Relaxed structures: Sr3Ca5Ni2S12

Biaxial strain was applied to Sr3Ca5Ni2S12 in the (11-20) plane. Positive strain is tensile. The atoms and the rest of the lattice relaxed, so that the only stress is the imposed one.

Sr3Ca5Ni2S12 (R32), relaxed in r2SCAN (VASP):
{"group": "R32", "cell": {"a": 11.151, "c": 13.499}, "sites": [["Ca", "3a", 0, 0, 0], ["Ca", "3b", 0, 0, 0.5], ["Ca", "9e", 0, 0.3964, 0.5], ["Ni", "6c", 0, 0, 0.2486], ["S", "18f", 0.0368, 0.1884, 0.6506], ["S", "18f", 0.0443, 0.8548, 0.1464], ["Sr", "9d", 0, 0.6123, 0]]}

Sr3Ca5Ni2S12 (R32), -0.8% biaxial strain in the (11-20) plane, relaxed in r2SCAN (VASP):
{"group": "C2", "cell": {"a": 10.976, "b": 11.223, "c": 7.791, "beta": 90.63}, "sites": [["Ca", "2a", 0, 0.2507, 0], ["Ca", "2b", 0, 0.3534, 0.5], ["Ca", "2b", 0, 0.7497, 0.5], ["Ca", "4c", 0.1968, 0.9467, 0.1066], ["Ni", "4c", 0.2487, 0.2502, 0.2489], ["S", "4c", 0.0734, 0.1338, 0.2916], ["S", "4c", 0.0739, 0.8624, 0.8022], ["S", "4c", 0.1245, 0.4172, 0.1899], ["S", "4c", 0.1325, 0.5805, 0.6864], ["S", "4c", 0.2415, 0.2, 0.9556], ["S", "4c", 0.245, 0.8073, 0.4593], ["Sr", "2a", 0, 0.6372, 0], ["Sr", "4c", 0.1933, 0.0563, 0.6135]]}

Sr3Ca5Ni2S12 (R32), -0.8% biaxial strain in the (11-20) plane, relaxed in PBEsol (VASP):
{"group": "C2", "cell": {"a": 10.851, "b": 11.06, "c": 7.688, "beta": 90.31}, "sites": [["Ca", "2a", 0, 0.251, 0], ["Ca", "2b", 0, 0.3523, 0.5], ["Ca", "2b", 0, 0.7494, 0.5], ["Ca", "4c", 0.1972, 0.9473, 0.1055], ["Ni", "4c", 0.2488, 0.2502, 0.2489], ["S", "4c", 0.0731, 0.1333, 0.2921], ["S", "4c", 0.0732, 0.8623, 0.8034], ["S", "4c", 0.1245, 0.4181, 0.1902], ["S", "4c", 0.1329, 0.5795, 0.6859], ["S", "4c", 0.2419, 0.2, 0.9544], ["S", "4c", 0.2452, 0.808, 0.4583], ["Sr", "2a", 0, 0.637, 0], ["Sr", "4c", 0.1929, 0.0562, 0.6136]]}

Sr3Ca5Ni2S12 (R32), -1.6% biaxial strain in the (11-20) plane, relaxed in r2SCAN (VASP):
{"group": "C2", "cell": {"a": 10.888, "b": 11.304, "c": 7.729, "beta": 90.63}, "sites": [["Ca", "2a", 0, 0.2515, 0], ["Ca", "2b", 0, 0.3529, 0.5], ["Ca", "2b", 0, 0.7493, 0.5], ["Ca", "4c", 0.1955, 0.9452, 0.1095], ["Ni", "4c", 0.2489, 0.2504, 0.249], ["S", "4c", 0.073, 0.8623, 0.8021], ["S", "4c", 0.0732, 0.1344, 0.2914], ["S", "4c", 0.1248, 0.4171, 0.1892], ["S", "4c", 0.1328, 0.581, 0.6856], ["S", "4c", 0.242, 0.2008, 0.9541], ["S", "4c", 0.2453, 0.8071, 0.4565], ["Sr", "2a", 0, 0.6368, 0], ["Sr", "4c", 0.1926, 0.0564, 0.6148]]}

Sr3Ca5Ni2S12 (R32), -1.6% biaxial strain in the (11-20) plane, relaxed in PBEsol (VASP):
{"group": "C2", "cell": {"a": 10.764, "b": 11.142, "c": 7.626, "beta": 90.31}, "sites": [["Ca", "2a", 0, 0.2523, 0], ["Ca", "2b", 0, 0.352, 0.5], ["Ca", "2b", 0, 0.7486, 0.5], ["Ca", "4c", 0.1957, 0.9461, 0.1081], ["Ni", "4c", 0.2489, 0.2505, 0.2492], ["S", "4c", 0.0723, 0.8619, 0.8032], ["S", "4c", 0.0728, 0.1342, 0.2917], ["S", "4c", 0.1251, 0.4182, 0.1896], ["S", "4c", 0.1334, 0.5799, 0.6852], ["S", "4c", 0.2423, 0.201, 0.9526], ["S", "4c", 0.2454, 0.8074, 0.4551], ["Sr", "2a", 0, 0.6367, 0], ["Sr", "4c", 0.1919, 0.0561, 0.6146]]}

Sr3Ca5Ni2S12 (R32), -2.4% biaxial strain in the (11-20) plane, relaxed in r2SCAN (VASP):
{"group": "C2", "cell": {"a": 10.799, "b": 11.386, "c": 7.666, "beta": 90.63}, "sites": [["Ca", "2a", 0, 0.2526, 0], ["Ca", "2b", 0, 0.3524, 0.5], ["Ca", "2b", 0, 0.7487, 0.5], ["Ca", "4c", 0.1941, 0.9439, 0.112], ["Ni", "4c", 0.249, 0.2506, 0.2491], ["S", "4c", 0.0722, 0.8621, 0.8017], ["S", "4c", 0.073, 0.1351, 0.2909], ["S", "4c", 0.1252, 0.417, 0.1886], ["S", "4c", 0.1332, 0.5815, 0.6849], ["S", "4c", 0.2425, 0.2019, 0.9522], ["S", "4c", 0.2456, 0.8066, 0.4537], ["Sr", "2a", 0, 0.6364, 0], ["Sr", "4c", 0.1918, 0.0564, 0.6159]]}

Sr3Ca5Ni2S12 (R32), -2.4% biaxial strain in the (11-20) plane, relaxed in PBEsol (VASP):
{"group": "C2", "cell": {"a": 10.676, "b": 11.235, "c": 7.564, "beta": 90.31}, "sites": [["Ca", "2a", 0, 0.2537, 0], ["Ca", "2b", 0, 0.351, 0.5], ["Ca", "2b", 0, 0.7477, 0.5], ["Ca", "4c", 0.1942, 0.945, 0.1104], ["Ni", "4c", 0.249, 0.2506, 0.2493], ["S", "4c", 0.0715, 0.8616, 0.8027], ["S", "4c", 0.0726, 0.1349, 0.291], ["S", "4c", 0.1256, 0.4182, 0.1893], ["S", "4c", 0.1341, 0.5803, 0.6849], ["S", "4c", 0.2427, 0.2025, 0.9503], ["S", "4c", 0.2457, 0.8065, 0.4516], ["Sr", "2a", 0, 0.6366, 0], ["Sr", "4c", 0.191, 0.0558, 0.6154]]}

Sr3Ca5Ni2S12 (R32), -2.4% biaxial strain in the (11-20) plane, other dimensions held, relaxed in r2SCAN (VASP):
{"group": "C2", "cell": {"a": 10.799, "b": 11.15, "c": 7.666, "beta": 90.63}, "sites": [["Ca", "2a", 0, 0.2516, 0], ["Ca", "2b", 0, 0.3568, 0.5], ["Ca", "2b", 0, 0.7489, 0.5], ["Ca", "4c", 0.1944, 0.9448, 0.1105], ["Ni", "4c", 0.2493, 0.2503, 0.2493], ["S", "4c", 0.0713, 0.8624, 0.8028], ["S", "4c", 0.0724, 0.1346, 0.2924], ["S", "4c", 0.1254, 0.4182, 0.1882], ["S", "4c", 0.1321, 0.5789, 0.6843], ["S", "4c", 0.2419, 0.1995, 0.9538], ["S", "4c", 0.2449, 0.8082, 0.4555], ["Sr", "2a", 0, 0.6351, 0], ["Sr", "4c", 0.1917, 0.057, 0.6156]]}

Sr3Ca5Ni2S12 (R32), -2.4% biaxial strain in the (11-20) plane, other dimensions held, relaxed in PBEsol (VASP):
{"group": "C2", "cell": {"a": 10.676, "b": 10.981, "c": 7.564, "beta": 90.31}, "sites": [["Ca", "2a", 0, 0.2523, 0], ["Ca", "2b", 0, 0.3556, 0.5], ["Ca", "2b", 0, 0.7483, 0.5], ["Ca", "4c", 0.1947, 0.9458, 0.1089], ["Ni", "4c", 0.2495, 0.2503, 0.2495], ["S", "4c", 0.0704, 0.8622, 0.8039], ["S", "4c", 0.0719, 0.1342, 0.2926], ["S", "4c", 0.1255, 0.4193, 0.1888], ["S", "4c", 0.1325, 0.5775, 0.684], ["S", "4c", 0.2422, 0.1997, 0.9522], ["S", "4c", 0.245, 0.8086, 0.4538], ["Sr", "2a", 0, 0.6351, 0], ["Sr", "4c", 0.1911, 0.0566, 0.6152]]}
